Relaxed structures from a DFT study of S on Si's site at the double Shockley stacking fault (6,2) on (0001) in SiC (P63mc); 4H polytype

They can include metastable forms, forms that only their symmetry keeps from distorting, and reference structures, such as a clean host or a free molecule. Many lattices were held, and may come from another functional. Learned potentials proposed many of the starting structures, and made any amorphous part.

A periodic cell with the fault and a point defect at one site (144 C, 1 S and 143 Si atoms), relaxed in r2SCAN:
288
Lattice="9.2277 -5.3276 0 0 10.6552 0 -1.538 0.8879 30.1994" pbc="T T T"
Si 4.625 -2.667 0.006
Si 7.689 -2.663 0.001
Si 3.105 -0.016 0.047
Si 6.16 -0.007 0.006
Si 4.621 2.656 0.007
Si 7.702 2.661 0.007
Si 0.005 5.325 0.01
Si 3.085 5.319 0.007
Si 6.157 5.325 0.01
Si 1.549 7.989 0.007
C 7.672 -2.653 1.883
C 3.18 -0.059 1.855
C 6.181 0.011 1.891
C 1.511 2.706 1.89
C 4.624 2.655 1.893
C 7.703 2.684 1.895
C -0.001 5.344 1.896
C 3.066 5.307 1.895
C 6.138 5.321 1.896
C 1.551 7.988 1.893
C 4.62 7.962 1.891
C -0.049 10.658 1.89
Si 7.647 -4.414 2.536
Si 6.137 -1.766 2.51
Si 3.094 -1.747 2.494
Si 4.598 0.859 2.494
Si 7.695 0.9 2.521
Si 3.104 3.535 2.533
Si -0.043 3.577 2.536
Si 6.153 3.552 2.524
Si 1.539 6.215 2.524
Si 4.606 6.205 2.521
Si 0.029 8.864 2.533
S 1.041 1.175 2.715
C 6.141 -1.768 4.41
C 1.486 0.919 4.426
C 4.614 0.896 4.401
C 7.683 0.902 4.417
C 3.065 3.549 4.421
C -0.02 3.577 4.425
C 6.143 3.557 4.419
C 1.53 6.222 4.419
C 4.6 6.216 4.417
C 7.658 6.222 4.425
C -0.003 8.892 4.421
C 3.07 8.876 4.401
Si 7.671 -2.652 5.043
Si 3.088 -0.006 4.984
Si 6.143 0.008 5.032
Si 4.609 2.659 5.039
Si 7.679 2.67 5.041
Si -0.013 5.35 5.047
Si 3.066 5.335 5.041
Si 6.127 5.329 5.047
Si 1.54 8 5.038
Si 4.603 7.996 5.032
Si 1.511 2.719 5.071
Si -0.06 10.652 5.07
C 4.603 -2.657 6.922
C 7.677 -2.655 6.929
C -0.014 0.008 6.938
C 3.053 0.014 6.894
C 6.142 0.008 6.922
C 1.525 2.673 6.938
C 4.604 2.67 6.926
C 7.681 2.673 6.929
C -0.011 5.339 6.933
C 3.065 5.333 6.929
C 6.138 5.333 6.933
C 1.529 7.998 6.926
Si 4.599 -0.878 7.543
Si 6.139 -3.544 7.56
Si 1.531 -0.882 7.553
Si 7.677 -0.879 7.56
Si -0.016 1.787 7.567
Si 3.069 1.781 7.553
Si 6.142 1.781 7.558
Si 4.602 4.444 7.562
Si 7.672 4.444 7.567
Si 1.527 4.455 7.567
Si -0.009 7.113 7.562
Si 3.067 7.111 7.558
C 1.532 -0.882 9.447
C 4.603 -0.88 9.441
C 3.069 1.78 9.447
C 6.144 -3.546 9.452
C 7.681 -0.882 9.452
C -0.008 1.782 9.455
C 6.145 1.781 9.451
C 1.53 4.446 9.456
C 4.606 4.444 9.454
C 7.682 4.445 9.456
C -0.007 7.11 9.454
C 3.069 7.108 9.451
Si 4.606 -2.657 10.074
Si 7.681 -2.657 10.079
Si -0.006 0.005 10.078
Si 3.069 0.005 10.075
Si 6.143 0.005 10.074
Si 1.532 2.668 10.078
Si 4.607 2.668 10.077
Si 7.683 2.668 10.079
Si -0.008 5.334 10.079
Si 3.07 5.333 10.079
Si 6.143 5.334 10.079
Si 1.532 7.997 10.077
C 4.61 -2.659 11.962
C 7.686 -2.66 11.965
C -0.003 0.003 11.964
C 3.072 0.003 11.962
C 6.147 0.003 11.962
C 1.535 2.667 11.964
C 4.61 2.667 11.963
C 7.686 2.667 11.965
C -0.004 5.331 11.965
C 3.072 5.331 11.965
C 6.148 5.331 11.965
C 1.534 7.995 11.963
Si 7.687 -4.437 12.592
Si 3.073 -1.772 12.591
Si 6.148 -1.773 12.591
Si 1.535 0.891 12.592
Si 4.61 0.891 12.591
Si 7.686 0.89 12.592
Si -0.003 3.555 12.592
Si 3.073 3.555 12.592
Si 6.148 3.555 12.592
Si 1.535 6.219 12.592
Si 4.61 6.22 12.592
Si -0.003 8.882 12.592
C 7.69 -4.439 14.479
C 3.076 -1.775 14.478
C 6.151 -1.775 14.478
C 1.538 0.889 14.478
C 4.613 0.889 14.478
C 7.689 0.889 14.478
C 0 3.553 14.479
C 3.076 3.553 14.478
C 6.151 3.553 14.478
C 1.537 6.217 14.478
C 4.613 6.217 14.478
C 0 8.88 14.478
Si 6.152 -3.551 15.106
Si 1.538 -0.887 15.106
Si 4.614 -0.887 15.106
Si 7.69 -0.887 15.106
Si 0 1.777 15.106
Si 3.076 1.777 15.106
Si 6.151 1.776 15.106
Si 1.538 4.441 15.106
Si 4.614 4.441 15.106
Si 7.69 4.44 15.106
Si 0 7.104 15.106
Si 3.076 7.105 15.106
C 6.155 -3.553 16.993
C 1.54 -0.889 16.993
C 4.616 -0.889 16.992
C 7.692 -0.889 16.993
C 0.003 1.775 16.993
C 3.078 1.775 16.992
C 6.154 1.775 16.992
C 1.541 4.439 16.993
C 4.616 4.439 16.993
C 7.692 4.438 16.993
C 0.002 7.102 16.993
C 3.078 7.103 16.992
Si 4.617 -2.665 17.62
Si 7.693 -2.665 17.62
Si 0.003 -0.001 17.62
Si 3.079 -0.001 17.62
Si 6.155 -0.001 17.62
Si 1.541 2.663 17.62
Si 4.617 2.662 17.62
Si 7.692 2.662 17.62
Si 0.003 5.326 17.62
Si 3.079 5.326 17.62
Si 6.155 5.326 17.62
Si 1.541 7.99 17.62
C 4.619 -2.666 19.506
C 7.694 -2.667 19.507
C 0.005 -0.003 19.506
C 3.081 -0.003 19.506
C 6.157 -0.003 19.506
C 1.543 2.661 19.506
C 4.618 2.661 19.506
C 7.694 2.661 19.506
C 0.005 5.325 19.506
C 3.081 5.325 19.506
C 6.156 5.325 19.506
C 1.542 7.989 19.506
Si 7.695 -4.443 20.134
Si 3.081 -1.779 20.133
Si 6.157 -1.779 20.134
Si 1.543 0.885 20.133
Si 4.619 0.885 20.133
Si 7.695 0.885 20.134
Si 0.005 3.549 20.134
Si 3.081 3.549 20.133
Si 6.157 3.549 20.133
Si 1.543 6.213 20.134
Si 4.619 6.213 20.133
Si 0.005 8.876 20.133
C 7.695 -4.443 22.02
C 3.082 -1.78 22.019
C 6.158 -1.78 22.02
C 1.544 0.884 22.019
C 4.62 0.884 22.019
C 7.696 0.884 22.019
C 0.006 3.548 22.02
C 3.082 3.548 22.019
C 6.158 3.548 22.019
C 1.544 6.212 22.019
C 4.62 6.212 22.019
C 0.006 8.876 22.019
Si 6.158 -3.556 22.652
Si 1.544 -0.892 22.651
Si 4.62 -0.892 22.651
Si 7.696 -0.892 22.652
Si 0.006 1.772 22.652
Si 3.082 1.772 22.651
Si 6.159 1.773 22.652
Si 1.544 4.436 22.652
Si 4.62 4.436 22.652
Si 7.696 4.436 22.652
Si 0.006 7.1 22.652
Si 3.082 7.099 22.652
C 6.16 -3.557 24.544
C 1.546 -0.893 24.542
C 4.622 -0.893 24.543
C 7.698 -0.893 24.544
C 0.008 1.771 24.543
C 3.084 1.771 24.542
C 6.161 1.772 24.543
C 1.546 4.434 24.544
C 4.622 4.434 24.544
C 7.698 4.435 24.544
C 0.008 7.099 24.544
C 3.084 7.097 24.543
Si 7.698 -4.445 25.17
Si 6.16 -1.781 25.169
Si 1.547 0.882 25.167
Si 4.623 0.884 25.167
Si 7.699 0.883 25.17
Si 0.009 3.546 25.17
Si 3.084 3.546 25.169
Si 6.16 3.548 25.17
Si 1.546 6.21 25.17
Si 4.622 6.209 25.17
Si 0.009 8.874 25.169
Si 3.084 8.873 25.167
C 1.552 0.88 27.05
C 4.627 0.884 27.049
C 3.086 8.869 27.049
C 7.702 -4.446 27.057
C 6.162 -1.782 27.055
C 7.702 0.882 27.057
C 0.012 3.544 27.057
C 3.086 3.545 27.055
C 6.163 3.548 27.058
C 1.547 6.208 27.058
C 4.625 6.208 27.057
C 0.011 8.874 27.055
Si 7.7 -2.67 27.683
Si 0.018 -0.006 27.689
Si 3.093 -0.01 27.683
Si 6.162 -0.004 27.686
Si 1.552 2.651 27.689
Si 4.624 2.658 27.689
Si 7.701 2.659 27.689
Si 0.01 5.319 27.691
Si 3.086 5.32 27.689
Si 6.164 5.324 27.691
Si 1.548 7.985 27.689
Si 4.622 7.984 27.686
C 7.699 -2.669 29.583
C 0.022 -0.005 29.579
C 3.098 -0.013 29.557
C 6.165 -0.003 29.576
C 1.554 2.648 29.579
C 4.626 2.662 29.582
C 7.701 2.659 29.581
C 0.007 5.314 29.593
C 3.086 5.321 29.581
C 6.168 5.328 29.593
C 1.546 7.983 29.582
C 4.623 7.982 29.576
Si -1.505 0.883 30.18
Si 0.021 3.526 30.179

A periodic cell with the fault and a point defect at one site (144 C, 1 S and 143 Si atoms), relaxed in r2SCAN:
288
Lattice="9.2277 -5.3276 0 0 10.6552 0 -1.538 0.8879 30.1994" pbc="T T T"
Si 7.655 -2.684 0.012
Si 3.117 0.023 0.025
Si 6.152 -0.019 0.005
Si 9.219 -0.004 0.006
Si 1.578 2.689 0.026
Si 4.624 2.67 -0.002
Si 3.059 5.339 0.005
Si 1.503 7.972 0.012
Si 4.606 7.987 0.006
S 0.431 0.249 0.192
C 4.615 -2.664 1.893
C 7.694 -2.669 1.891
C 0.035 0.02 1.929
C 3.098 0.001 1.906
C 6.16 -0.007 1.894
C 1.55 2.682 1.906
C 4.619 2.666 1.892
C 7.685 2.66 1.883
C 0 5.328 1.893
C 3.075 5.337 1.894
C 6.146 5.325 1.883
C 1.536 7.997 1.891
Si 3.084 -1.774 2.528
Si 6.151 -1.776 2.526
Si 1.587 0.916 2.543
Si 4.633 0.891 2.53
Si 7.692 0.889 2.52
Si 0.007 3.557 2.528
Si 3.089 3.565 2.53
Si 6.157 3.554 2.519
Si 1.538 6.215 2.526
Si 4.616 6.216 2.52
Si 7.662 6.218 2.511
Si -0.012 8.854 2.51
C 7.705 -4.441 4.402
C 3.083 -1.772 4.419
C 6.159 -1.775 4.417
C 1.558 0.899 4.43
C 4.626 0.892 4.422
C 7.697 0.892 4.415
C 0.007 3.555 4.419
C 3.086 3.559 4.422
C 6.158 3.555 4.415
C 1.543 6.221 4.417
C 4.622 6.219 4.416
C 0.007 8.892 4.402
Si 4.621 -2.662 5.043
Si 7.698 -2.662 5.039
Si 0.015 0.008 5.039
Si 3.09 0.004 5.049
Si 6.162 0.003 5.043
Si 1.549 2.673 5.049
Si 4.623 2.668 5.044
Si 7.694 2.669 5.037
Si 0.006 5.332 5.043
Si 3.084 5.334 5.043
Si 6.159 5.328 5.037
Si 1.545 7.997 5.039
C 4.62 -2.66 6.928
C 7.696 -2.663 6.925
C 0.007 0.004 6.925
C 3.085 0.003 6.933
C 6.16 0.002 6.929
C 1.545 2.67 6.933
C 4.621 2.668 6.93
C 7.698 2.668 6.924
C 0.007 5.331 6.928
C 3.082 5.333 6.929
C 6.16 5.332 6.924
C 1.542 7.996 6.925
Si 6.158 -3.549 7.56
Si 1.545 -0.884 7.56
Si 4.622 -0.885 7.563
Si 7.697 -0.886 7.56
Si 0.007 1.78 7.56
Si 3.083 1.78 7.562
Si 6.16 1.779 7.559
Si 1.545 4.445 7.563
Si 4.621 4.444 7.56
Si 7.697 4.443 7.558
Si 0.006 7.107 7.559
Si 3.082 7.108 7.56
C 6.158 -3.55 9.452
C 1.543 -0.886 9.452
C 4.62 -0.886 9.454
C 7.696 -0.887 9.452
C 0.006 1.778 9.452
C 3.082 1.778 9.454
C 6.158 1.778 9.452
C 1.544 4.443 9.454
C 4.62 4.443 9.452
C 7.695 4.442 9.451
C 0.006 7.106 9.452
C 3.081 7.107 9.452
Si 4.62 -2.662 10.078
Si 7.695 -2.662 10.078
Si 0.005 0.002 10.078
Si 3.082 0.002 10.078
Si 6.158 0.002 10.078
Si 1.544 2.666 10.078
Si 4.62 2.666 10.078
Si 7.696 2.666 10.078
Si 0.006 5.33 10.078
Si 3.082 5.33 10.078
Si 6.158 5.33 10.078
Si 1.543 7.994 10.078
C 4.618 -2.663 11.965
C 7.694 -2.663 11.965
C 0.004 0.001 11.964
C 3.08 0.001 11.965
C 6.156 0.001 11.965
C 1.542 2.665 11.965
C 4.619 2.665 11.964
C 7.694 2.665 11.965
C 0.004 5.329 11.965
C 3.08 5.329 11.965
C 6.156 5.329 11.965
C 1.542 7.993 11.964
Si 7.694 -4.439 12.592
Si 3.08 -1.775 12.593
Si 6.156 -1.775 12.592
Si 1.542 0.889 12.592
Si 4.618 0.889 12.592
Si 7.694 0.889 12.593
Si 0.004 3.553 12.592
Si 3.08 3.553 12.592
Si 6.156 3.553 12.593
Si 1.542 6.217 12.592
Si 4.618 6.217 12.593
Si 0.004 8.88 12.592
C 7.692 -4.439 14.479
C 3.078 -1.776 14.479
C 6.154 -1.775 14.479
C 1.54 0.888 14.479
C 4.616 0.888 14.479
C 7.692 0.888 14.48
C 0.002 3.552 14.479
C 3.078 3.552 14.479
C 6.154 3.552 14.48
C 1.54 6.216 14.479
C 4.616 6.216 14.48
C 0.002 8.88 14.479
Si 6.154 -3.551 15.107
Si 1.54 -0.888 15.106
Si 4.616 -0.888 15.107
Si 7.692 -0.888 15.106
Si 0.002 1.776 15.107
Si 3.078 1.776 15.106
Si 6.154 1.776 15.107
Si 1.54 4.44 15.106
Si 4.616 4.44 15.107
Si 7.692 4.44 15.107
Si 0.002 7.104 15.106
Si 3.078 7.104 15.107
C 6.151 -3.552 16.993
C 1.538 -0.889 16.993
C 4.614 -0.888 16.993
C 7.689 -0.888 16.993
C 0 1.775 16.993
C 3.076 1.776 16.993
C 6.152 1.775 16.994
C 1.538 4.439 16.993
C 4.614 4.439 16.994
C 7.69 4.439 16.993
C 0 7.103 16.993
C 3.076 7.103 16.994
Si 4.613 -2.664 17.62
Si 7.689 -2.664 17.621
Si -0.001 -0.001 17.62
Si 3.075 0 17.62
Si 6.151 -0.001 17.621
Si 1.537 2.663 17.62
Si 4.613 2.663 17.621
Si 7.69 2.663 17.621
Si -0.001 5.327 17.62
Si 3.075 5.327 17.621
Si 6.151 5.327 17.62
Si 1.537 7.991 17.621
C 7.686 -2.664 19.507
C 3.072 0 19.507
C 6.148 -0.001 19.507
C 1.534 2.663 19.507
C 4.61 2.663 19.508
C 7.687 2.663 19.507
C -0.003 5.326 19.507
C 3.073 5.327 19.508
C 6.148 5.327 19.507
C 1.535 7.99 19.507
C 4.61 7.991 19.507
C -0.003 10.654 19.507
Si 6.148 -1.777 20.134
Si 1.534 0.887 20.134
Si 4.609 0.887 20.134
Si 7.686 0.887 20.134
Si -0.004 3.551 20.134
Si 3.072 3.551 20.135
Si 6.148 3.551 20.134
Si 1.534 6.214 20.134
Si 4.61 6.215 20.134
Si 7.686 6.215 20.134
Si -0.004 8.878 20.134
Si 3.072 8.879 20.134
C 6.146 -1.777 22.02
C 1.531 0.887 22.021
C 4.606 0.886 22.02
C 7.684 0.886 22.019
C -0.006 3.55 22.021
C 3.069 3.55 22.021
C 6.146 3.55 22.019
C 1.53 6.214 22.02
C 4.607 6.215 22.019
C 7.684 6.214 22.02
C -0.006 8.879 22.02
C 3.069 8.879 22.019
Si 6.145 1.773 22.65
Si 3.068 7.103 22.65
Si 4.607 -0.89 22.652
Si 7.684 -0.889 22.652
Si -0.007 1.774 22.654
Si 3.069 1.774 22.654
Si 1.531 4.438 22.654
Si 4.607 4.438 22.651
Si 7.683 4.439 22.652
Si -0.007 7.103 22.652
Si 6.145 7.102 22.652
Si 1.531 9.767 22.652
C 4.607 -0.892 24.546
C 7.683 -0.89 24.546
C -0.01 1.773 24.549
C 3.067 1.773 24.548
C 6.143 1.771 24.539
C 1.529 4.437 24.548
C 4.606 4.438 24.541
C 7.681 4.438 24.544
C -0.009 7.103 24.546
C 3.065 7.103 24.539
C 6.144 7.101 24.544
C 1.53 9.767 24.546
Si 6.145 -1.78 25.168
Si 1.53 0.886 25.172
Si 4.607 0.885 25.17
Si 7.68 0.887 25.169
Si -0.008 3.549 25.173
Si 6.143 3.546 25.167
Si 3.071 3.552 25.171
Si 1.529 6.215 25.17
Si 4.602 6.215 25.167
Si 7.677 6.211 25.174
Si -0.009 8.879 25.168
Si 3.068 8.876 25.169
C 6.144 3.539 27.04
C 4.597 6.219 27.04
C 6.147 -1.782 27.06
C 1.525 0.884 27.066
C 4.605 0.88 27.055
C 7.681 0.884 27.056
C -0.012 3.545 27.066
C 3.071 3.551 27.056
C 1.526 6.215 27.055
C 7.665 6.203 27.068
C -0.01 8.881 27.06
C 3.067 8.877 27.056
Si 7.677 -2.687 27.668
Si 3.07 -0.006 27.69
Si 6.145 -0.006 27.685
Si 1.538 2.665 27.689
Si 4.611 2.659 27.692
Si 7.673 2.663 27.685
Si -0.009 5.328 27.691
Si 3.069 5.33 27.692
Si 6.109 5.304 27.723
Si 1.528 7.991 27.685
Si 4.603 7.98 27.685
Si -0.028 10.658 27.668
C 6.003 5.243 29.522
C 7.718 -2.636 29.593
C 0.038 0.012 29.592
C 3.082 -0.013 29.583
C 6.159 -0.027 29.58
C 4.601 2.624 29.583
C 1.548 2.67 29.578
C 7.669 2.658 29.579
C -0.008 5.34 29.583
C 3.034 5.338 29.584
C 1.518 8.012 29.58
C 4.598 7.978 29.579
Si 6.124 3.572 30.18
Si 4.617 6.182 30.18

A periodic cell with the fault and a point defect at one site (144 C, 1 S and 143 Si atoms), relaxed in r2SCAN:
288
Lattice="9.2277 -5.3276 0 0 10.6552 0 -1.538 0.8879 30.1994" pbc="T T T"
Si 4.606 -2.658 0.019
Si 7.677 -2.682 0.03
Si 3.069 0.022 0.03
Si 6.154 0.001 0.016
Si 1.555 2.645 0.03
Si 4.626 2.67 0.019
Si 7.716 2.661 0.03
Si 0.002 5.317 0.019
Si 3.078 5.328 0.016
Si 6.162 5.35 0.03
Si 1.516 7.989 0.03
C 4.614 -2.663 1.899
C 7.697 -2.677 1.903
C 3.065 0.002 1.904
C 6.155 0 1.894
C 1.536 2.65 1.904
C 4.619 2.665 1.899
C 7.702 2.674 1.904
C 0.003 5.325 1.899
C 3.079 5.327 1.894
C 6.168 5.329 1.904
C 1.531 8.002 1.904
C 0.003 0 2.377
Si 3.072 -1.772 2.546
Si 6.157 -1.778 2.539
Si 4.613 0.886 2.539
Si 7.693 0.891 2.539
Si 0.003 3.544 2.546
Si 3.076 3.549 2.539
Si 6.161 3.555 2.546
Si 1.54 6.219 2.539
Si 4.62 6.214 2.539
Si 7.702 -4.446 2.617
Si 1.531 0.882 2.617
Si 0.003 8.89 2.617
C 3.072 -1.772 4.437
C 6.148 -1.77 4.428
C 4.624 0.889 4.428
C 7.689 0.879 4.428
C 0.002 3.544 4.437
C 3.084 3.557 4.428
C 6.16 3.555 4.437
C 1.543 6.207 4.428
C 4.608 6.217 4.428
C 7.636 -4.408 4.496
C 1.596 0.92 4.497
C 0.002 8.815 4.497
Si 0.002 0 4.973
Si 4.612 -2.662 5.056
Si 7.678 -2.656 5.083
Si 3.091 0.008 5.083
Si 6.154 -0.001 5.055
Si 7.692 2.648 5.083
Si 1.553 2.671 5.083
Si 4.619 2.665 5.056
Si 0.002 5.323 5.056
Si 3.078 5.327 5.055
Si 6.14 5.335 5.083
Si 1.54 7.976 5.083
C 4.618 -2.666 6.943
C 0.001 0 6.919
C 6.152 0 6.943
C 4.611 2.662 6.943
C 0.001 5.331 6.943
C 3.077 5.328 6.944
C 7.691 -2.653 6.96
C 3.086 -0.006 6.96
C 1.538 2.675 6.96
C 7.681 2.658 6.96
C 6.143 5.322 6.96
C 1.548 7.986 6.96
Si 6.154 -3.553 7.577
Si 1.532 -0.884 7.567
Si 4.618 -0.892 7.58
Si 7.692 -0.883 7.58
Si 0.001 1.768 7.567
Si 3.075 1.775 7.577
Si 6.147 1.774 7.581
Si 1.537 4.445 7.58
Si 4.611 4.436 7.58
Si 7.697 4.443 7.567
Si 0.001 7.106 7.577
Si 3.082 7.102 7.58
C 6.152 -3.552 9.468
C 1.537 -0.888 9.464
C 4.617 -0.891 9.471
C 7.69 -0.884 9.471
C 0 1.775 9.464
C 3.075 1.776 9.468
C 6.147 1.774 9.471
C 1.537 4.444 9.471
C 4.61 4.437 9.471
C 7.69 4.44 9.464
C 0 7.104 9.468
C 3.08 7.102 9.471
Si 4.616 -2.665 10.091
Si 7.691 -2.664 10.086
Si 0 0 10.085
Si 3.075 -0.002 10.086
Si 6.151 0 10.092
Si 1.536 2.664 10.086
Si 4.611 2.663 10.091
Si 7.688 2.665 10.086
Si 0 5.33 10.091
Si 3.076 5.328 10.092
Si 6.152 5.326 10.086
Si 1.539 7.993 10.086
C 4.614 -2.664 11.977
C 7.69 -2.664 11.974
C -0.001 0 11.973
C 3.075 0 11.974
C 6.151 0 11.978
C 1.537 2.664 11.974
C 4.613 2.663 11.977
C 7.689 2.664 11.974
C 0 5.328 11.977
C 3.075 5.327 11.978
C 6.151 5.327 11.974
C 1.538 7.992 11.974
Si 7.69 -4.44 12.596
Si 3.075 -1.776 12.597
Si 6.152 -1.776 12.598
Si 1.537 0.888 12.596
Si 4.612 0.888 12.598
Si 7.689 0.889 12.598
Si -0.001 3.552 12.597
Si 3.075 3.551 12.598
Si 6.151 3.552 12.597
Si 1.537 6.216 12.598
Si 4.614 6.215 12.598
Si 0 8.88 12.596
C 7.689 -4.44 14.484
C 3.075 -1.776 14.484
C 6.151 -1.776 14.485
C 1.537 0.888 14.484
C 4.613 0.888 14.485
C 7.689 0.888 14.485
C -0.001 3.552 14.484
C 3.075 3.552 14.486
C 6.151 3.552 14.485
C 1.537 6.216 14.485
C 4.614 6.215 14.485
C -0.001 8.88 14.484
Si 6.151 -3.552 15.106
Si 1.537 -0.888 15.106
Si 4.613 -0.888 15.106
Si 7.689 -0.888 15.106
Si -0.001 1.776 15.106
Si 3.075 1.775 15.106
Si 6.151 1.776 15.106
Si 1.537 4.44 15.106
Si 4.613 4.439 15.106
Si 7.689 4.44 15.106
Si -0.001 7.104 15.106
Si 3.075 7.104 15.106
C 6.151 -3.551 16.994
C 1.537 -0.888 16.993
C 4.613 -0.888 16.994
C 7.689 -0.887 16.994
C -0.001 1.776 16.994
C 3.075 1.776 16.994
C 6.151 1.776 16.994
C 1.537 4.44 16.994
C 4.613 4.44 16.994
C 7.689 4.44 16.994
C -0.001 7.104 16.994
C 3.076 7.104 16.994
Si 4.613 -2.663 17.615
Si 7.689 -2.663 17.615
Si -0.001 0 17.615
Si 3.075 0 17.615
Si 6.151 0.001 17.615
Si 1.537 2.664 17.615
Si 4.613 2.664 17.615
Si 7.689 2.664 17.615
Si -0.001 5.328 17.615
Si 3.075 5.328 17.615
Si 6.151 5.328 17.615
Si 1.538 7.992 17.615
C 4.613 -2.663 19.503
C 7.688 -2.662 19.503
C -0.001 0.001 19.502
C 3.075 0.001 19.502
C 6.151 0.002 19.502
C 1.537 2.665 19.503
C 4.612 2.665 19.502
C 7.689 2.665 19.503
C -0.001 5.329 19.502
C 3.074 5.329 19.502
C 6.15 5.329 19.503
C 1.537 7.993 19.502
Si 7.688 -4.438 20.122
Si 3.075 -1.775 20.124
Si 6.15 -1.773 20.123
Si 1.537 0.889 20.123
Si 4.612 0.889 20.123
Si 7.688 0.889 20.124
Si -0.001 3.554 20.123
Si 3.074 3.553 20.124
Si 6.15 3.552 20.123
Si 1.537 6.217 20.123
Si 4.612 6.217 20.123
Si -0.001 8.88 20.123
C 7.688 -4.438 22.009
C 3.074 -1.774 22.011
C 6.15 -1.772 22.01
C 1.539 0.89 22.01
C 4.612 0.89 22.01
C 7.688 0.889 22.011
C 0 3.556 22.01
C 3.075 3.554 22.011
C 6.149 3.552 22.01
C 1.537 6.218 22.01
C 4.61 6.217 22.01
C 0 8.88 22.01
Si 6.148 -3.548 22.632
Si 1.537 -0.886 22.638
Si 4.611 -0.885 22.638
Si 7.689 -0.886 22.638
Si 0.001 1.779 22.631
Si 3.077 1.779 22.638
Si 6.151 1.775 22.638
Si 1.539 4.443 22.638
Si 4.612 4.441 22.638
Si 7.688 4.439 22.631
Si -0.001 7.103 22.638
Si 3.073 7.106 22.638
C 6.148 -3.548 24.521
C 1.537 -0.886 24.532
C 4.609 -0.884 24.532
C 7.69 -0.887 24.532
C 0.004 1.78 24.521
C 3.08 1.78 24.532
C 6.152 1.772 24.531
C 1.543 4.444 24.532
C 4.615 4.442 24.532
C 7.69 4.437 24.521
C 0 7.1 24.532
C 3.071 7.108 24.532
Si 7.69 -4.438 25.119
Si 6.146 -1.772 25.144
Si 1.543 0.894 25.144
Si 6.154 3.547 25.144
Si 0.006 3.555 25.144
Si 4.609 6.221 25.144
Si -0.002 8.875 25.144
Si 3.074 -1.773 25.158
Si 4.614 0.889 25.16
Si 7.69 0.887 25.158
Si 3.079 3.554 25.158
Si 1.538 6.217 25.16
C 7.691 -4.439 26.998
C 3.074 -1.773 27.049
C 6.145 -1.773 27.03
C 1.545 0.895 27.03
C 7.691 0.885 27.049
C 6.156 3.545 27.03
C 0.01 3.554 27.03
C 3.08 3.554 27.049
C 4.609 6.223 27.03
C -0.001 8.872 27.03
C 4.615 0.889 27.053
C 1.539 6.216 27.053
Si 7.691 -2.658 27.604
Si 0.005 -0.001 27.604
Si 6.149 5.326 27.604
Si 4.613 -2.662 27.675
Si 3.073 0.002 27.681
Si 6.154 -0.003 27.68
Si 1.542 2.666 27.675
Si 4.619 2.667 27.681
Si 7.691 2.662 27.675
Si 0.001 5.324 27.681
Si 3.081 5.33 27.681
Si 1.536 7.995 27.681
C 7.692 -2.709 29.495
C -0.038 0.024 29.496
C 6.193 5.351 29.495
C 4.611 -2.66 29.574
C 3.056 0.007 29.577
C 6.16 -0.022 29.577
C 1.545 2.667 29.574
C 4.633 2.681 29.577
C 7.692 2.658 29.574
C -0.004 5.306 29.577
C 3.1 5.334 29.577
C 1.523 8.008 29.577
S 7.691 -4.439 30.03
